Relaxed structures from a DFT study of interstitial H near the interface of ZrO2/SiO2 on Si(001)

They can include metastable forms and reference structures, such as a clean host or a free molecule. Learned potentials proposed many of the starting structures, and made any amorphous part.

A periodic cell (H5O130Si122Zr33, charge +1), relaxed in r2SCAN:
290
Lattice="10.8885 0 0 0 10.8885 0 1.0815 -0.3679 38.1182" pbc="T T T"
O 2.849 2.746 0.181
O 8.304 8.15 0.246
Si 4.022 3.878 0.284
Si 9.458 9.294 0.273
Si 1.585 1.748 0.419
Si 2.002 7.063 0.372
Si 4.1 9.406 0.414
Si 7.198 6.988 0.5
Si 7.507 1.819 0.558
Si 9.183 3.6 0.602
Si 0.246 8.169 1.546
Si 2.824 0.068 1.631
Si 5.67 2.8 1.65
Si 8.478 0.056 1.74
Si 3.008 5.479 1.744
Si 8.315 5.4 1.81
Si 5.625 8.212 1.75
Si 0.089 2.779 1.871
Si 4.272 1.4 2.978
Si 9.8 6.811 2.991
Si 1.522 9.548 3.008
Si 7.021 9.598 3.041
Si 1.545 4.162 3.091
Si 4.328 6.829 3.13
Si 9.785 1.321 3.223
Si 6.924 4.11 3.155
Si 8.419 8.192 4.349
Si 5.624 0.046 4.396
Si 2.923 2.753 4.403
Si 2.904 8.209 4.407
Si 0.249 -0.036 4.524
Si 8.335 2.741 4.489
Si 0.19 5.506 4.484
Si 5.629 5.463 4.525
Si 7.014 6.895 5.719
Si 1.577 1.408 5.812
Si 6.981 1.357 5.803
Si 4.254 4.088 5.827
Si 9.698 4.137 5.821
Si 1.58 6.85 5.803
Si 9.734 9.5 5.817
Si 4.255 9.589 5.773
Si 8.363 -0.007 7.148
Si 5.648 8.217 7.122
Si 2.926 0.048 7.202
Si 5.63 2.71 7.159
Si 11.07 2.769 7.191
Si 2.919 5.476 7.17
Si 0.225 8.166 7.182
Si 8.212 5.627 7.391
H 7.213 6.57 8.164
Si 9.738 1.334 8.514
Si 1.592 4.101 8.533
Si 4.344 6.794 8.502
Si 1.593 9.512 8.534
Si 7.047 9.507 8.521
Si 4.33 1.361 8.563
Si 6.987 3.983 8.576
Si 9.832 6.825 8.61
Si 5.717 -0.007 9.903
Si 11.079 -0.044 9.877
Si 8.369 2.651 9.916
Si 2.978 2.767 9.887
Si 5.669 5.406 9.914
Si 11.144 5.422 9.943
Si 2.985 8.156 9.888
Si 8.406 8.163 9.932
Si 1.575 1.368 11.115
Si 9.692 4.075 11.235
Si 4.369 9.518 11.234
Si 7.033 1.324 11.344
Si 4.319 4.1 11.332
Si 1.617 6.812 11.267
Si 7.015 6.791 11.259
Si 9.711 9.539 11.324
Si 2.98 0.073 12.452
Si 11.071 2.645 12.482
Si 8.351 5.444 12.639
Si 11.123 8.163 12.623
Si 5.687 2.715 12.709
Si 2.972 5.504 12.674
Si 5.697 8.165 12.672
Si 8.338 -0.051 12.768
Si 1.533 4.028 13.765
Si 1.682 9.59 13.79
Si 4.293 1.296 13.982
Si 9.799 1.318 13.981
Si 9.753 6.803 13.982
Si 7.022 4.097 14.088
Si 4.272 6.909 14.094
Si 7.011 9.459 14.208
Si 2.634 2.505 15.124
Si 10.952 5.173 15.138
Si 0.571 0.166 15.217
Si 8.74 2.952 15.26
Si 3.288 8.758 15.276
Si 5.106 10.386 15.298
Si 5.859 5.75 15.373
Si 8.257 7.829 15.517
O 1.582 1.371 15.655
O 9.85 4.079 15.729
O 7.084 6.735 15.808
H 0.864 5.801 16.21
O 3.063 3.325 16.452
O 8.196 2.172 16.584
O 11.207 10.22 16.603
H 5.392 -0.071 16.695
O 2.492 8.623 16.729
O 5.099 5.42 16.771
O 8.923 8.099 16.993
Si 1.291 9.34 17.588
O 6.497 3.583 17.903
Si 2.594 3.377 18.007
O 10.032 5.911 18.015
Si 7.866 2.732 18.074
O 1.073 3.982 18.111
Si 5.316 4.656 18.177
Si 9.788 7.499 18.246
O 11.231 8.23 18.274
O 2.667 1.888 18.602
O 9.238 3.478 18.553
O 3.835 4.196 18.683
Si 10.511 4.505 18.693
O 1.982 10.25 18.724
O 7.427 1.545 19.047
O 5.938 5.585 19.343
Si 2.072 0.748 19.567
O 8.996 7.741 19.662
O 0.571 1.249 19.944
O 6.639 10.11 20.029
Si 7.528 0.566 20.318
O 10.749 4.774 20.257
O 9.122 0.261 20.475
O 2.955 0.564 20.9
Si 6.385 5.211 20.86
Si 10.387 1.024 21.111
O 7.837 4.564 21.108
Si 9.2 8.014 21.259
Zr 5.967 8.832 21.371
O 5.306 4.158 21.494
O 6.365 6.678 21.566
O 10.398 8.964 21.577
O 7.086 1.218 21.718
O 3.27 5.751 21.738
O 10.028 2.417 21.925
Zr 9.73 4.474 21.874
O 4.119 8.235 21.953
O 9.333 6.615 22.122
O 7.863 8.613 22.073
O 2.875 3.137 22.205
O 1.531 7.65 22.243
Si 3.914 4.359 22.259
O 11.029 0.279 22.403
Si 3.009 7.169 22.458
O 5.324 10.328 22.644
Zr 3.18 1.021 22.825
O 11.31 4.817 23.204
Zr 0.675 9.215 23.185
Zr 7.588 6.652 23.397
O 2.563 9.952 23.362
Zr 6.591 0.864 23.621
O 4.905 1.976 23.684
O 1.618 1.802 23.812
O 3.87 4.583 23.915
O 6.474 5.025 23.921
Zr 10.435 1.534 24.042
O 8.867 4.878 23.996
O 8.419 2.007 24.083
O 3.339 7.193 24.127
O 5.883 7.634 24.114
Zr 1.863 3.824 24.223
Zr 4.423 9.205 24.223
Zr 10.431 6.021 24.824
O 11.463 7.832 24.772
O 10.638 10.603 24.836
O 8.731 7.466 24.864
O 6.245 10.147 24.964
Zr 7.529 3.63 25.135
Zr 5.031 5.943 25.084
O 3.726 0.314 25.168
O 10.991 3.093 25.33
O 6.598 1.68 25.648
O 1.386 5.466 25.562
Zr 4.547 2.215 25.835
O 2.716 3.026 25.988
O 5.6 4.022 26.048
Zr 2.136 7.308 26.13
O 3.724 8.749 26.137
O 6.704 6.278 26.437
O 3.761 6.02 26.638
O 8.594 9.773 26.62
O 9.781 5.999 26.706
Zr 6.796 -0.227 26.862
Zr 8.297 7.597 26.879
Zr 10.514 10.414 26.909
O 1.475 0.79 26.996
O 8.006 3.751 27.045
O 1.29 9.129 27.001
Zr 3.037 10.465 27.021
O 9.928 1.468 27.139
Zr 0.938 2.742 27.236
O 4.723 0.878 27.468
O 6.481 8.826 27.692
Zr 6.502 4.912 28.018
O 9.984 7.966 28.125
O 1.865 6.849 28.19
O 7.28 1.124 28.325
O 10.401 3.933 28.332
Zr 8.903 2.485 28.549
O 2.256 3.752 28.451
O 4.907 3.652 28.58
Zr 3.357 5.465 28.636
O 8.028 6.192 28.681
Zr 9.967 5.884 28.883
O 5.209 6.386 28.998
O 2.819 9.655 29.001
O 10.617 10.347 29.028
Zr 0.848 8.53 29.126
Zr 5.608 1.863 29.358
O 0.865 1.885 29.529
Zr 5.781 8.327 29.545
O 7.299 3.462 29.562
O 5.408 10.495 29.832
O 3.713 1.5 30.037
O 11.041 6.987 30.284
Zr 2.33 2.96 30.365
O 9.233 1.86 30.466
O 2.857 5.116 30.532
O 7.397 8.215 30.556
Zr 3.585 10.351 30.682
Zr 10.88 0.493 30.766
O 9.55 4.657 30.921
O 0.981 9.392 31.049
O 4.432 8.478 31.089
O 5.844 2.494 31.426
Zr 7.918 3.251 31.575
O 1.946 0.9 31.796
O 1.048 3.691 31.869
Si 7.701 8.425 32.128
O 3.517 3.397 32.24
Si 10.575 4.521 32.15
O 7.069 4.954 32.259
Zr 11.165 7.913 32.321
O 9.166 7.884 32.417
O 9.867 0.068 32.477
O 2.414 7.23 32.451
O 7.43 9.971 32.504
Zr 2.519 5.195 32.646
Si 4.832 2.607 32.696
O 7.813 1.723 32.845
O 11.219 5.845 32.801
O 3.187 9.859 32.899
O 6.508 7.602 32.957
Si 8.393 0.249 33.115
O 4.255 1.138 33.105
Si 2.74 0.501 33.176
O 4.733 5.949 33.175
Zr 4.076 7.984 33.166
O 9.762 3.621 33.275
Si 6.379 5.952 33.288
O 5.44 3.326 34.036
O 11.207 8.738 34.144
O 1.917 0.799 34.504
O 2.398 5.216 34.622
O 8.248 0.069 34.743
O 7.195 5.841 34.703
Si 9.981 3.457 34.921
O 3.4 7.628 35.034
O 11.503 2.902 35.283
O 8.793 2.522 35.465
O 3.481 2.557 35.54
O 9.641 4.925 35.503
O 9.253 7.484 35.454
Si 1.949 1.972 35.626
Si 5.107 2.813 35.557
Si 2.42 6.467 35.639
Si 10.749 8.156 35.563
Si 7.809 1.256 35.743
O 6.197 1.593 35.734
Si 8.487 6.071 35.662
O 11.812 7.007 35.972
O 5.422 3.826 36.809
O 10.787 9.251 36.805
O 1.857 1.28 37.1
O 2.86 5.886 37.104
O 8.156 0.782 37.248
O 7.861 6.012 37.169
H 5.827 9.617 37.326
H 10.784 3.667 37.41
O 4.105 7.896 38.071

A periodic cell (H5O130Si122Zr33, charge +1), relaxed in r2SCAN:
290
Lattice="10.8885 0 0 0 10.8885 0 1.0815 -0.3679 38.1182" pbc="T T T"
O 2.872 2.738 0.172
O 8.331 8.12 0.234
Si 4.053 3.862 0.281
Si 9.474 9.276 0.274
Si 1.606 1.74 0.416
Si 2.015 7.049 0.379
Si 4.115 9.391 0.418
Si 7.212 6.974 0.501
Si 7.529 1.804 0.565
Si 9.201 3.586 0.606
Si 0.258 8.154 1.548
Si 2.838 0.057 1.615
Si 8.5 0.029 1.72
Si 5.693 2.786 1.652
Si 3.052 5.47 1.72
Si 5.644 8.199 1.746
Si 8.324 5.388 1.802
Si 0.117 2.769 1.859
Si 4.288 1.382 2.974
Si 9.8 6.799 2.999
Si 1.544 9.537 3.006
Si 7.049 9.575 3.044
Si 1.586 4.162 3.063
Si 4.353 6.814 3.135
Si 9.8 1.3 3.199
Si 6.941 4.107 3.161
Si 5.638 0.019 4.378
Si 2.942 2.741 4.377
Si 8.363 2.711 4.441
Si 0.247 5.5 4.43
Si 2.924 8.197 4.398
Si 8.419 8.173 4.371
Si 5.659 5.473 4.534
Si 0.271 10.842 4.502
Si 7.002 1.344 5.771
Si 1.626 1.375 5.796
Si 4.256 4.098 5.8
Si 9.78 4.085 5.753
Si 7.064 6.844 5.805
Si 1.58 6.853 5.797
Si 4.298 9.547 5.777
Si 9.748 9.5 5.804
Si 8.376 -0.005 7.129
Si 0.235 2.728 7.144
Si 5.606 2.686 7.107
Si 8.466 5.483 7.121
Si 2.961 0.022 7.177
Si 2.91 5.468 7.152
Si 0.214 8.167 7.182
Si 5.685 8.204 7.156
Si 7.227 3.87 8.287
Si 9.756 1.338 8.487
Si 1.56 4.124 8.517
Si 4.253 6.866 8.493
Si 1.571 9.544 8.523
Si 7.034 9.562 8.531
Si 4.314 1.378 8.562
Si 9.758 6.82 8.573
H 6.449 4.824 9.29
Si 5.696 0.03 9.903
Si 11.07 -0.021 9.868
Si 8.408 2.659 9.899
Si 2.945 2.792 9.862
Si 11.104 5.453 9.918
Si 2.932 8.214 9.901
Si 8.371 8.199 9.905
Si 5.426 5.686 10.136
Si 1.553 1.4 11.117
Si 9.679 4.112 11.232
Si 4.346 9.562 11.244
Si 7.017 1.366 11.326
Si 1.575 6.838 11.26
Si 7.011 6.904 11.335
Si 9.703 9.553 11.312
Si 4.256 4.085 11.371
Si 2.958 0.11 12.45
Si 11.047 2.677 12.479
Si 8.329 5.468 12.637
Si 11.102 8.189 12.627
Si 8.324 -0.019 12.748
Si 5.683 2.74 12.717
Si 2.929 5.542 12.682
Si 5.665 8.244 12.72
Si 1.503 4.056 13.776
Si 1.665 9.623 13.791
Si 4.27 1.328 13.984
Si 9.78 1.344 13.979
Si 9.724 6.835 13.985
Si 7.003 4.134 14.096
Si 4.245 6.941 14.107
Si 6.998 9.527 14.24
Si 2.615 2.535 15.124
Si 10.921 5.205 15.142
Si 0.55 0.193 15.215
Si 8.719 2.976 15.256
Si 3.267 8.792 15.28
Si 5.079 10.431 15.318
Si 5.834 5.783 15.376
Si 8.234 7.869 15.52
O 1.564 1.398 15.65
O 9.826 4.104 15.728
O 7.049 6.786 15.798
H 0.836 5.838 16.208
O 3.048 3.352 16.453
O 8.171 2.193 16.575
O 11.184 10.249 16.601
H 5.338 -0.006 16.714
O 2.466 8.65 16.726
O 5.089 5.44 16.776
O 8.904 8.12 16.995
Si 1.268 9.369 17.587
O 6.473 3.589 17.907
Si 2.577 3.401 18.009
O 10.016 5.932 18.014
Si 7.849 2.747 18.072
O 1.055 4.003 18.102
Si 5.302 4.673 18.182
Si 9.77 7.519 18.249
O 11.211 8.256 18.271
O 9.219 3.498 18.541
O 2.654 1.912 18.601
O 3.817 4.223 18.683
Si 10.494 4.523 18.691
O 1.966 10.276 18.719
O 7.424 1.551 19.039
O 5.933 5.599 19.343
Si 2.062 0.77 19.569
O 8.981 7.758 19.664
O 11.451 1.27 19.947
O 6.635 10.119 20.026
Si 7.522 0.576 20.316
O 10.736 4.786 20.253
O 9.117 0.273 20.473
O 2.95 0.579 20.896
Si 6.383 5.222 20.861
Si 10.378 1.036 21.114
O 7.834 4.572 21.103
Si 9.193 8.027 21.262
Zr 5.964 8.842 21.372
O 5.303 4.169 21.491
O 6.366 6.689 21.566
O 10.396 8.972 21.574
O 7.079 1.23 21.715
O 3.266 5.76 21.736
O 10.021 2.428 21.928
Zr 9.725 4.484 21.878
O 4.117 8.242 21.949
O 9.327 6.626 22.121
O 7.86 8.628 22.079
O 2.875 3.144 22.203
O 1.529 7.659 22.241
Si 3.911 4.368 22.258
O 11.021 0.286 22.402
Si 3.007 7.177 22.457
O 5.319 10.338 22.644
Zr 3.18 1.028 22.825
O 11.31 4.825 23.202
Zr 0.672 9.223 23.185
Zr 7.587 6.662 23.402
O 2.56 9.96 23.358
Zr 6.589 0.871 23.622
O 4.904 1.983 23.686
O 1.617 1.807 23.808
O 3.868 4.593 23.913
O 6.474 5.033 23.917
Zr 10.434 1.539 24.047
O 8.866 4.885 23.995
O 8.417 2.012 24.082
O 3.338 7.201 24.125
O 5.881 7.642 24.116
Zr 1.862 3.829 24.223
Zr 4.42 9.213 24.224
Zr 10.431 6.026 24.826
O 11.463 7.837 24.771
O 10.64 10.607 24.836
O 8.733 7.473 24.866
O 6.247 10.152 24.961
Zr 7.527 3.635 25.135
Zr 5.031 5.948 25.083
O 3.727 0.316 25.168
O 10.992 3.099 25.329
O 6.598 1.684 25.648
O 1.387 5.471 25.561
Zr 4.547 2.218 25.84
O 2.717 3.03 25.985
O 5.599 4.026 26.044
Zr 2.137 7.311 26.13
O 3.726 8.752 26.137
O 6.708 6.277 26.434
O 3.762 6.024 26.636
O 8.597 9.775 26.62
O 9.783 6.001 26.706
Zr 6.797 -0.226 26.862
Zr 8.299 7.6 26.883
Zr 10.516 10.415 26.91
O 1.478 0.792 26.994
O 8.008 3.753 27.043
O 1.292 9.13 27.002
Zr 3.038 10.466 27.025
O 9.931 1.47 27.136
Zr 0.941 2.744 27.238
O 4.726 0.875 27.468
O 6.485 8.826 27.691
Zr 6.506 4.912 28.018
O 9.985 7.967 28.128
O 1.869 6.851 28.189
O 7.285 1.124 28.322
O 10.404 3.934 28.33
O 2.261 3.753 28.449
Zr 8.907 2.485 28.549
O 4.913 3.648 28.576
Zr 3.359 5.467 28.636
O 8.029 6.194 28.681
Zr 9.968 5.883 28.886
O 5.213 6.384 28.995
O 2.821 9.657 29.002
O 10.621 10.348 29.027
Zr 0.85 8.529 29.128
Zr 5.614 1.863 29.358
O 0.871 1.885 29.526
Zr 5.787 8.326 29.547
O 7.306 3.463 29.561
O 5.415 10.493 29.83
O 3.719 1.498 30.034
O 11.046 6.983 30.283
Zr 2.337 2.959 30.364
O 9.239 1.858 30.464
O 2.863 5.113 30.53
O 7.404 8.215 30.557
Zr 3.592 10.349 30.684
Zr 10.887 0.492 30.767
O 9.557 4.655 30.921
O 0.982 9.389 31.049
O 4.438 8.476 31.087
O 5.853 2.49 31.423
Zr 7.925 3.247 31.577
O 1.953 0.896 31.793
O 1.056 3.687 31.868
Si 7.708 8.421 32.13
O 3.526 3.394 32.237
Si 10.583 4.516 32.15
O 7.075 4.952 32.256
Zr 11.172 7.908 32.325
O 9.173 7.879 32.416
O 9.874 0.066 32.475
O 2.422 7.226 32.45
O 7.438 9.967 32.506
Zr 2.528 5.191 32.649
Si 4.84 2.602 32.694
O 7.82 1.718 32.843
O 11.227 5.841 32.8
O 3.191 9.854 32.897
O 6.514 7.598 32.956
Si 8.402 0.245 33.117
O 4.262 1.131 33.095
Si 2.746 0.497 33.175
O 4.739 5.945 33.174
Zr 4.082 7.98 33.17
O 9.77 3.615 33.273
Si 6.386 5.948 33.288
O 5.451 3.318 34.033
O 11.213 8.732 34.144
O 1.925 0.798 34.501
O 2.41 5.208 34.622
O 8.263 0.064 34.745
O 7.203 5.835 34.7
Si 9.991 3.451 34.921
O 3.407 7.62 35.034
O 11.513 2.897 35.281
O 8.802 2.516 35.463
O 3.494 2.553 35.534
O 9.65 4.92 35.499
O 9.26 7.478 35.451
Si 1.962 1.969 35.627
Si 5.121 2.803 35.554
Si 2.428 6.458 35.642
Si 10.756 8.148 35.565
Si 7.819 1.25 35.745
O 6.207 1.579 35.724
Si 8.495 6.064 35.663
O 11.818 6.994 35.964
O 5.449 3.812 36.804
O 10.803 9.239 36.806
O 1.874 1.274 37.097
O 2.867 5.878 37.106
O 7.867 6.001 37.168
O 8.163 0.782 37.251
H 5.849 9.596 37.33
H 10.783 3.656 37.408
O 4.113 7.887 38.072

A periodic cell (H5O130Si122Zr33, charge +1), relaxed in r2SCAN:
290
Lattice="10.8885 0 0 0 10.8885 0 1.0815 -0.3679 38.1182" pbc="T T T"
O 2.877 2.728 0.183
O 8.332 8.118 0.246
Si 4.056 3.855 0.286
Si 9.478 9.271 0.282
Si 1.608 1.732 0.418
Si 2.013 7.032 0.38
Si 4.12 9.367 0.403
Si 7.216 6.969 0.509
Si 7.539 1.8 0.568
Si 9.211 3.581 0.611
Si 2.838 0.03 1.591
Si 0.263 8.146 1.555
Si 8.505 0.026 1.73
Si 5.699 2.782 1.653
Si 3.048 5.457 1.727
Si 8.335 5.384 1.807
Si 5.651 8.199 1.752
Si 0.122 2.76 1.867
Si 4.305 1.335 2.94
Si 9.81 6.791 3.012
Si 1.546 9.535 3.008
Si 1.585 4.158 3.078
Si 4.342 6.817 3.129
Si 7.057 9.57 3.058
Si 9.801 1.3 3.211
Si 6.952 4.098 3.166
Si 2.93 2.666 4.323
Si 5.652 0.019 4.395
Si 2.935 8.209 4.403
Si 8.429 8.168 4.384
Si 8.369 2.708 4.463
Si 0.228 5.473 4.46
Si 5.694 5.524 4.522
Si 0.274 10.842 4.512
Si 4.48 3.874 5.605
Si 7.026 1.334 5.797
Si 1.624 1.371 5.821
Si 9.742 4.096 5.805
Si 1.538 6.896 5.779
Si 7.092 6.854 5.845
Si 9.748 9.506 5.817
Si 4.301 9.555 5.788
H 3.377 4.498 6.561
Si 2.963 0.019 7.192
Si 8.388 -0.01 7.151
Si 0.221 2.736 7.159
Si 5.708 2.68 7.19
Si 8.412 5.456 7.2
Si 5.684 8.215 7.162
Si 11.086 8.183 7.209
Si 2.716 5.69 7.384
Si 9.729 1.368 8.517
Si 7.019 4.097 8.539
Si 1.577 9.543 8.541
Si 7.037 9.563 8.55
Si 4.309 1.387 8.56
Si 1.499 4.111 8.602
Si 9.742 6.823 8.585
Si 4.349 6.858 8.572
Si 5.696 0.041 9.914
Si 11.063 -0.01 9.878
Si 8.354 2.712 9.899
Si 2.966 2.8 9.89
Si 5.663 5.44 9.922
Si 2.948 8.205 9.92
Si 8.367 8.191 9.929
Si 11.06 5.467 9.977
Si 1.565 1.392 11.124
Si 7.03 1.369 11.338
Si 4.321 4.113 11.335
Si 9.664 4.087 11.273
Si 1.587 6.833 11.28
Si 6.996 6.825 11.28
Si 9.71 9.547 11.318
Si 4.362 9.555 11.255
Si 2.97 0.101 12.457
Si 11.062 2.664 12.492
Si 11.11 8.187 12.638
Si 8.332 -0.03 12.749
Si 5.683 2.736 12.719
Si 2.967 5.524 12.664
Si 8.329 5.469 12.65
Si 5.682 8.191 12.686
Si 1.53 4.051 13.768
Si 1.671 9.622 13.798
Si 4.281 1.32 13.992
Si 9.784 1.332 13.986
Si 9.735 6.826 13.993
Si 7.006 4.127 14.104
Si 4.255 6.93 14.102
Si 7.003 9.491 14.211
Si 2.625 2.528 15.128
Si 10.943 5.194 15.135
Si 0.557 0.191 15.222
Si 8.728 2.972 15.257
Si 3.276 8.78 15.276
Si 5.095 10.407 15.301
Si 5.84 5.776 15.381
Si 8.241 7.858 15.522
O 1.565 1.401 15.657
O 9.848 4.092 15.724
O 7.057 6.776 15.81
H 0.853 5.824 16.207
O 3.057 3.347 16.457
O 8.183 2.192 16.58
O 11.196 10.245 16.608
H 5.374 -0.046 16.698
O 2.478 8.643 16.726
O 5.091 5.438 16.782
O 8.91 8.118 16.998
Si 1.28 9.361 17.589
O 6.481 3.587 17.912
Si 2.585 3.394 18.012
O 10.024 5.928 18.014
Si 7.857 2.745 18.074
O 1.064 3.997 18.11
Si 5.308 4.669 18.184
Si 9.779 7.516 18.249
O 11.221 8.25 18.274
O 9.227 3.497 18.548
O 2.662 1.905 18.604
O 3.825 4.215 18.69
Si 10.502 4.521 18.692
O 1.979 10.266 18.724
O 7.433 1.549 19.044
O 5.937 5.595 19.349
Si 2.07 0.762 19.569
O 8.99 7.752 19.667
O 0.57 1.261 19.949
O 6.641 10.117 20.03
Si 7.529 0.574 20.319
O 10.742 4.785 20.256
O 9.123 0.268 20.478
O 2.956 0.574 20.9
Si 6.387 5.218 20.866
Si 10.386 1.031 21.115
O 7.838 4.569 21.113
Si 9.2 8.022 21.264
Zr 5.97 8.837 21.372
O 5.308 4.163 21.497
O 6.368 6.684 21.572
O 10.4 8.969 21.58
O 7.086 1.227 21.718
O 3.273 5.756 21.742
O 10.029 2.423 21.93
Zr 9.732 4.481 21.878
O 4.124 8.239 21.96
O 9.333 6.622 22.126
O 7.865 8.621 22.08
O 2.878 3.141 22.208
O 1.535 7.655 22.246
Si 3.916 4.364 22.262
O 11.03 0.283 22.405
Si 3.013 7.173 22.463
O 5.328 10.332 22.647
Zr 3.183 1.025 22.826
O 11.314 4.821 23.207
Zr 0.678 9.219 23.189
Zr 7.591 6.656 23.403
O 2.566 9.957 23.364
Zr 6.594 0.867 23.623
O 4.907 1.977 23.688
O 1.622 1.804 23.814
O 3.873 4.588 23.919
O 6.478 5.028 23.924
Zr 10.439 1.537 24.047
O 8.871 4.881 24
O 8.422 2.009 24.087
O 3.342 7.196 24.131
O 5.886 7.636 24.123
Zr 1.867 3.826 24.226
Zr 4.427 9.208 24.226
Zr 10.435 6.023 24.828
O 11.467 7.835 24.775
O 10.644 10.605 24.839
O 8.736 7.468 24.87
O 6.251 10.149 24.965
Zr 7.533 3.632 25.14
Zr 5.036 5.944 25.089
O 3.731 0.313 25.174
O 10.996 3.095 25.334
O 1.391 5.468 25.565
O 6.602 1.68 25.651
Zr 4.551 2.214 25.84
O 2.721 3.027 25.99
O 5.604 4.022 26.052
Zr 2.141 7.308 26.134
O 3.73 8.749 26.141
O 6.711 6.275 26.442
O 3.766 6.02 26.642
O 8.601 9.772 26.624
O 9.786 5.998 26.71
Zr 6.802 -0.229 26.864
Zr 8.303 7.596 26.885
Zr 10.521 10.413 26.912
O 1.482 0.789 27
O 8.011 3.749 27.049
O 1.296 9.127 27.006
Zr 3.044 10.463 27.027
O 9.936 1.467 27.143
Zr 0.944 2.74 27.239
O 4.73 0.875 27.473
O 6.489 8.824 27.697
Zr 6.509 4.909 28.023
O 9.989 7.964 28.131
O 1.871 6.847 28.193
O 7.288 1.121 28.327
O 10.408 3.93 28.336
O 2.264 3.749 28.454
Zr 8.91 2.482 28.553
O 4.915 3.648 28.585
Zr 3.362 5.464 28.639
O 8.034 6.189 28.687
Zr 9.973 5.881 28.887
O 5.215 6.383 29.001
O 2.826 9.651 29.007
O 10.625 10.344 29.032
Zr 0.854 8.526 29.131
Zr 5.617 1.86 29.362
O 0.874 1.881 29.533
O 7.308 3.458 29.567
Zr 5.79 8.323 29.551
O 5.417 10.489 29.836
O 3.722 1.494 30.041
O 11.048 6.981 30.288
Zr 2.34 2.956 30.368
O 9.241 1.854 30.47
O 2.865 5.111 30.535
O 7.405 8.21 30.564
Zr 3.594 10.345 30.688
Zr 10.89 0.488 30.77
O 9.559 4.65 30.927
O 4.442 8.473 31.096
O 0.987 9.386 31.054
O 5.856 2.485 31.43
Zr 7.928 3.243 31.581
O 1.956 0.891 31.799
O 1.059 3.683 31.873
Si 7.71 8.418 32.136
O 3.529 3.391 32.242
Si 10.586 4.513 32.155
O 7.079 4.947 32.265
Zr 11.173 7.906 32.327
O 9.175 7.876 32.423
O 9.877 0.06 32.481
O 2.423 7.224 32.457
O 7.44 9.963 32.514
Zr 2.53 5.188 32.65
Si 4.843 2.599 32.699
O 11.23 5.838 32.804
O 7.825 1.715 32.851
O 3.195 9.851 32.907
O 6.517 7.595 32.965
Si 8.405 0.241 33.122
O 4.265 1.13 33.105
Si 2.749 0.494 33.181
O 4.742 5.942 33.18
Zr 4.083 7.976 33.176
O 9.774 3.612 33.28
Si 6.388 5.944 33.294
O 5.453 3.315 34.039
O 11.215 8.728 34.151
O 1.927 0.796 34.507
O 2.409 5.199 34.625
O 7.202 5.832 34.71
O 8.267 0.061 34.751
Si 9.993 3.449 34.926
O 3.409 7.609 35.043
O 11.514 2.895 35.291
O 3.496 2.549 35.544
O 8.805 2.514 35.472
O 9.651 4.917 35.508
O 9.26 7.475 35.462
Si 1.963 1.968 35.631
Si 5.123 2.799 35.559
Si 2.427 6.447 35.645
Si 10.759 8.142 35.57
Si 7.823 1.247 35.749
O 6.21 1.576 35.733
Si 8.496 6.061 35.67
O 11.818 6.987 35.971
O 5.449 3.808 36.812
O 10.807 9.233 36.814
O 1.873 1.273 37.103
O 2.856 5.859 37.111
O 7.871 5.996 37.177
O 8.166 0.778 37.257
H 5.856 9.567 37.314
H 10.795 3.659 37.416
O 4.128 7.851 38.067
